Relaxed structures: I4/mmm Tb2O2Te(101) on P42/mnm TiO2(110)

3 cells of Tb2O2Te(101) on 4 of TiO2(110), with [13-1] along [1-12]; the film is strained by +0.7% and −0.5% in the plane and +0.5% along its normal. The learned potential PET-MAD placed the film on the substrate, for up to three pairs of terminations. DFT then relaxed up to 6 Å on each side of the interface, with the rest of the substrate held and the rest of the film rigid, and the same atoms of each slab alone.

The interface (132 O, 36 Tb, 18 Te and 48 Ti atoms), relaxed in r2SCAN+rVV10:
234
Lattice="5.9148 6.4877 0 -5.9148 6.4877 0 0 0 56" pbc="T T F"
O -5.905 6.484 7.202
O -2.947 6.484 7.202
O 0.01 6.484 7.202
O 2.967 6.484 7.202
O -1.474 2.026 8.33
O 1.484 2.026 8.33
O -1.473 4.46 8.336
O 1.485 4.46 8.336
Ti -4.418 6.491 8.264
Ti -1.461 6.491 8.264
Ti 1.497 6.491 8.264
Ti 4.454 6.491 8.264
O -1.474 8.514 8.33
O 1.484 8.514 8.33
O -1.473 10.948 8.336
O 1.485 10.948 8.336
Ti -2.954 3.245 8.658
Ti 0.004 3.245 8.658
Ti -2.954 9.732 8.658
Ti 0.003 9.732 8.658
O 0 0.003 9.741
O -2.957 6.491 9.741
O 0 6.491 9.741
O 2.958 6.491 9.741
O 0 3.242 10.455
O -2.957 9.73 10.455
O 0 9.73 10.455
O 2.957 9.73 10.455
Ti -5.903 6.487 11.592
Ti -2.946 6.487 11.592
Ti 0.012 6.487 11.592
Ti 2.969 6.487 11.592
O -4.437 5.187 11.701
O -1.48 5.187 11.701
O 1.478 5.187 11.701
O 4.435 5.187 11.701
O -4.437 7.786 11.702
O -1.479 7.786 11.702
O 1.478 7.786 11.702
O 4.436 7.786 11.702
Ti -1.479 3.243 11.813
Ti 1.478 3.243 11.813
Ti -1.479 9.731 11.813
Ti 1.478 9.731 11.813
O -2.957 3.244 12.989
O 0 3.244 12.989
O 2.957 3.244 12.989
O 0 9.732 12.989
O 0 0 13.693
O -2.957 6.488 13.693
O 0 6.488 13.693
O 2.957 6.488 13.693
O -1.479 1.974 14.963
O 1.479 1.974 14.963
Ti -2.957 3.244 14.963
Ti 0 3.244 14.963
Ti 2.957 3.244 14.963
O -1.479 4.514 14.963
O 1.479 4.514 14.963
Ti -4.436 6.488 14.963
Ti -1.479 6.488 14.963
Ti 1.479 6.488 14.963
Ti 4.436 6.488 14.963
O -1.479 8.462 14.963
O 1.479 8.462 14.963
Ti 0 9.732 14.963
O -1.479 11.001 14.963
O 1.479 11.001 14.963
O 0 0 16.233
O -2.957 6.488 16.233
O 0 6.488 16.233
O 2.957 6.488 16.233
O -2.957 3.244 16.937
O 0 3.244 16.937
O 2.957 3.244 16.937
O 0 9.732 16.937
Ti 0 0 18.207
Ti -1.479 3.244 18.207
Ti 1.479 3.244 18.207
O -4.436 5.218 18.207
O -1.479 5.218 18.207
O 1.479 5.218 18.207
O 4.436 5.218 18.207
Ti -2.957 6.488 18.207
Ti 0 6.488 18.207
Ti 2.957 6.488 18.207
O -4.436 7.758 18.207
O -1.479 7.758 18.207
O 1.479 7.758 18.207
O 4.436 7.758 18.207
Ti -1.479 9.732 18.207
Ti 1.479 9.732 18.207
O -2.957 3.244 19.476
O 0 3.244 19.476
O 2.957 3.244 19.476
O 0 9.732 19.476
O 0 0 20.181
O -2.957 6.488 20.181
O 0 6.488 20.181
O 2.957 6.488 20.181
O 1.479 4.525 21.45
Ti -4.437 6.485 21.371
Ti -1.472 6.489 21.382
Ti 1.478 6.492 21.395
Ti 4.428 6.488 21.383
O -1.477 1.955 21.47
O 1.479 1.957 21.468
Ti -2.959 3.248 21.515
Ti -0.003 3.247 21.462
Ti 2.958 3.247 21.461
O -1.477 4.527 21.451
O -1.48 8.443 21.47
O 1.479 8.442 21.476
Ti 0 9.736 21.513
O -1.48 11.014 21.451
O 1.479 11.015 21.458
O -2.955 6.475 22.744
O -0.003 12.962 22.745
O 0.002 6.465 22.773
O 2.955 6.464 22.774
O -2.954 3.262 23.437
O -0.006 3.276 23.421
O 2.964 3.277 23.42
O -0.002 9.75 23.438
Ti -2.96 6.484 24.537
Ti 0.001 12.972 24.539
Ti -0.004 6.498 24.578
Ti 2.96 6.498 24.579
Ti 1.476 3.209 24.744
Ti -1.436 3.229 24.794
O -4.437 7.73 24.827
O -1.492 7.737 24.847
O 4.447 7.737 24.848
Ti -1.53 9.716 24.793
Ti 1.473 9.726 24.82
O -4.436 5.269 24.866
O -1.494 5.276 24.914
O 4.451 5.277 24.919
O 1.478 7.744 24.85
O 1.477 5.295 24.978
O -2.935 3.261 25.956
O 0.042 3.282 25.957
O 2.915 3.283 25.957
O -0.027 9.748 25.957
Tb 1.457 4.154 27.889
Tb -2.471 4.171 28.016
Tb -0.536 10.659 28.01
O -4.461 5.113 28.192
O -0.507 5.146 28.165
O 3.417 5.15 28.164
Te -0.53 1.743 29.148
Te -2.475 8.231 29.147
Te 1.456 8.241 29.164
O 1.455 4.689 30.055
O -2.481 4.75 30.138
O -0.526 11.236 30.134
Tb -4.462 5.766 30.309
Tb -0.489 5.756 30.286
Tb 3.4 5.757 30.286
Tb -2.485 3.136 31.646
Tb 1.454 3.128 31.633
Tb -0.522 9.623 31.645
O -0.506 4.188 31.963
O 3.415 4.188 31.963
O 1.454 10.675 31.968
Te -0.519 0.652 32.94
Te -2.493 7.141 32.94
Te 1.452 7.134 32.931
O -2.49 3.615 33.829
O 1.454 3.615 33.829
O -0.518 10.103 33.829
Tb -0.517 4.623 34.163
Tb 3.426 4.623 34.163
Tb 1.454 11.111 34.163
Tb 1.454 2.018 35.38
Tb -0.518 8.506 35.38
Tb 3.426 8.506 35.38
O -0.517 3.026 35.713
O -2.489 9.514 35.713
O 1.454 9.514 35.713
Te -2.488 5.977 36.65
Te 1.455 5.977 36.65
Te 5.398 5.977 36.65
O 1.454 2.444 37.586
O -0.518 8.932 37.586
O 3.425 8.931 37.586
Tb -0.517 3.452 37.919
Tb -2.489 9.94 37.919
Tb 1.454 9.94 37.919
Tb -4.461 7.335 39.137
Tb -0.518 7.335 39.137
Tb 3.426 7.335 39.137
O -0.517 1.855 39.469
O -2.489 8.343 39.469
O 1.454 8.343 39.469
Te -2.488 4.806 40.406
Te 1.455 4.806 40.406
Te -0.516 11.293 40.406
O -4.461 7.76 41.342
O -0.518 7.76 41.342
O 3.425 7.76 41.342
Tb -0.517 2.281 41.675
Tb -2.489 8.769 41.675
Tb 1.454 8.769 41.675
Tb -4.461 6.163 42.893
Tb -0.518 6.163 42.893
Tb 3.426 6.163 42.893
O -0.517 0.684 43.225
O -2.489 7.171 43.225
O 1.454 7.171 43.225
Te -2.488 3.635 44.162
Te 1.455 3.635 44.162
Te -0.516 10.122 44.162
O -4.46 6.609 45.082
O -0.517 6.609 45.082
O 3.426 6.609 45.082
Tb -0.517 1.198 45.356
Tb -2.489 7.686 45.356
Tb 1.454 7.686 45.356
Tb -4.46 5.022 46.697
Tb -0.517 5.022 46.697
Tb 3.427 5.022 46.697
O -2.488 6.053 46.885
O 1.455 6.053 46.885
O 5.398 6.053 46.885
Te 1.455 2.601 47.907
Te -0.517 9.089 47.907
Te 3.426 9.089 47.907
O -4.459 5.808 48.848
O -0.516 5.808 48.848
O 3.427 5.808 48.848
Tb -2.487 6.753 48.858
Tb 1.456 6.753 48.858
Tb 5.4 6.753 48.858

The strained slab of I4/mmm Tb2O2Te(101) alone (36 O, 36 Tb and 18 Te atoms), relaxed in r2SCAN+rVV10:
90
Lattice="5.9148 6.4877 0 -5.9148 6.4877 0 0 0 34.56" pbc="T T F"
Tb -2.49 4.024 6.921
Tb 1.453 4.024 6.921
O -4.462 4.99 6.937
O -0.519 4.99 6.937
O 3.425 4.99 6.937
Tb -0.519 10.511 6.922
Te -0.518 1.713 7.878
Te -2.49 8.2 7.878
Te 1.454 8.2 7.878
O -2.491 4.736 8.896
O 1.453 4.736 8.896
O -0.519 11.223 8.896
Tb -4.462 5.784 9.073
Tb -0.519 5.784 9.073
Tb 3.425 5.784 9.073
Tb -2.49 3.095 10.43
Tb 1.453 3.095 10.43
Tb -0.519 9.582 10.43
O -0.519 4.181 10.709
O 3.424 4.181 10.709
O 1.453 10.668 10.709
Te -0.522 0.656 11.649
Te -2.494 7.144 11.649
Te 1.449 7.144 11.649
O -2.49 3.628 12.581
O 1.453 3.628 12.581
O -0.519 10.116 12.581
Tb -0.518 4.636 12.915
Tb 3.425 4.636 12.915
Tb 1.453 11.124 12.915
Tb 1.453 2.031 14.133
Tb -0.519 8.519 14.133
Tb 3.425 8.519 14.133
O -0.518 3.039 14.465
O -2.49 9.527 14.465
O 1.453 9.527 14.465
Te -2.489 5.99 15.402
Te 1.454 5.99 15.402
Te 5.397 5.99 15.402
O 1.453 2.457 16.338
O -0.519 8.944 16.338
O 3.424 8.944 16.338
Tb -0.518 3.465 16.671
Tb -2.49 9.953 16.671
Tb 1.453 9.953 16.671
Tb -4.462 7.348 17.889
Tb -0.519 7.348 17.889
Tb 3.425 7.348 17.889
O -0.518 1.868 18.221
O -2.49 8.355 18.221
O 1.453 8.355 18.221
Te -2.489 4.819 19.158
Te 1.454 4.819 19.158
Te -0.517 11.306 19.158
O -4.462 7.773 20.094
O -0.519 7.773 20.094
O 3.424 7.773 20.094
Tb -0.518 2.294 20.427
Tb -2.49 8.782 20.427
Tb 1.453 8.782 20.427
Tb -4.462 6.176 21.645
Tb -0.519 6.176 21.645
Tb 3.425 6.176 21.645
O -0.518 0.697 21.977
O -2.49 7.184 21.977
O 1.453 7.184 21.977
Te -2.489 3.648 22.915
Te 1.454 3.648 22.915
Te -0.517 10.135 22.915
O -4.461 6.622 23.834
O -0.518 6.622 23.834
O 3.425 6.622 23.834
Tb -0.518 1.211 24.108
Tb -2.49 7.699 24.108
Tb 1.453 7.699 24.108
Tb -4.461 5.035 25.45
Tb -0.518 5.035 25.45
Tb 3.426 5.035 25.45
O -2.489 6.066 25.637
O 1.454 6.066 25.637
O 5.397 6.066 25.637
Te 1.454 2.614 26.659
Te -0.518 9.102 26.659
Te 3.425 9.102 26.659
O -4.46 5.821 27.6
O -0.517 5.821 27.6
O 3.426 5.821 27.6
Tb -2.488 6.766 27.61
Tb 1.456 6.766 27.61
Tb 5.399 6.766 27.61
